Crystal record: ScPbSbBr2 (P-6m2)

ScPbSbBr2 was modelled from YPbPI2 (P-6m2; itself a randomly generated crystal) by replacing Y by Sc, then replacing I by Br, then replacing P by Sb.

The geometry is from r2SCAN+rVV10 (our DFT code, 500 eV cutoff) under symmetry constraints. Single-point runs followed with G0W0@PBE (VASP). Values from rVV10 (our DFT code) follow a separate relaxation.

Computing times, on virtual CPUs of a shared Intel Xeon (Granite Rapids) server
Method | k-points | One run
r2SCAN+rVV10 (our DFT code) | 7×7×2 | 78 s on 1 CPU
r2SCAN+rVV10 (VASP) | 7×7×2 | not given
rVV10 (our DFT code) | 7×7×2 | 32 s on 1 CPU
LAK (VASP) | 7×7×2 | not given
HSE06 (VASP) | 4×4×1 | not given
G0W0@PBE (VASP) | 3×3×1 | not given
One run is the wall time to compute the 5-atom cell from scratch, at fixed geometry with those k-points, plus any analysis of its bands, orbitals and charges, which differs between methods.

A machine-learned potential finds that this structure, once disturbed, distorts and gains at least 517 meV per atom. The G0W0@PBE k-mesh misses a band edge, which was reached by a step of 0.23 eV along the r2SCAN+rVV10 bands. Spin-orbit coupling is left out of the properties listed below, though the crystal holds Pb. The formation energy's elemental references include the Br2 molecule.

Property | r2SCAN+rVV10 | G0W0@PBE | rVV10
Band gap (eV) | 0.86 | 0.98 | 0.39
Formation energy (eV/atom) | −0.583 | n/a | −0.514
Volume per atom (Å³) | 43.57 | n/a | 42.83
Harmonic-mean electron mass (m_e) | 0.430 | n/a | 0.317
Highest TO phonon at Γ (cm⁻¹) | n/a | n/a | 285

In r2SCAN+rVV10 the gap is indirect; the valence edge is mainly Sb p and Sc d; the conduction edge is mainly Pb p.

At 0 K, rVV10 finds it unstable, with imaginary vibration at the zone centre (down to 90i cm⁻¹).

{"space_group": "P-6m2 (No. 187)", "abc_angstrom": [4.616, 4.616, 11.808], "angles": [90, 90, 120], "sites": [["Sb", "1e", 0.6667, 0.3333, 0], ["Sc", "1a", 0, 0, 0], ["Br", "2i", 0.6667, 0.3333, 0.3526], ["Pb", "1d", 0.3333, 0.6667, 0.5]]}